Relaxed surfaces of Bi2Se2S (R-3m)

Miller indices refer to the conventional cell with roughly a = 4.1 Å, c = 28.1 Å. A slab's termination, or an adsorbate's site, needn't be the most stable one. Unless it was free, the lattice is the bulk crystal's, which may come from another functional.

A (0001) slab (4 Bi, 2 S and 4 Se atoms), relaxed in r2SCAN+rVV10:
10
Lattice="4.113 0 0 -2.0565 3.562 0 0 0 30.796" pbc="T T F"
Se 0 0 7.234
Bi 2.057 1.187 8.799
S 0 2.375 10.618
Bi 0 0 12.43
Se 2.057 1.187 14.002
Se 0 2.375 16.794
Bi 0 0 18.366
S 2.057 1.187 20.178
Bi 0 2.375 21.997
Se 0 0 23.562

A (0001) slab (6 Bi, 3 S and 6 Se atoms), relaxed in r2SCAN+rVV10 with the first 5 atoms held:
15
Lattice="4.113 0 0 -2.0565 3.562 0 0 0 40.2859" pbc="T T F"
Se 0 2.375 16.72
Bi 0 0 18.322
S 2.057 1.187 20.143
Bi 0 2.375 21.964
Se 0 0 23.566
Se 0 0 7.141
Bi 2.057 1.187 8.706
S 0 2.375 10.526
Bi 0 0 12.335
Se 2.057 1.187 13.905
Se 2.057 1.187 26.381
Bi 0 2.375 27.951
S 0 0 29.76
Bi 2.057 1.187 31.58
Se 0 2.375 33.145
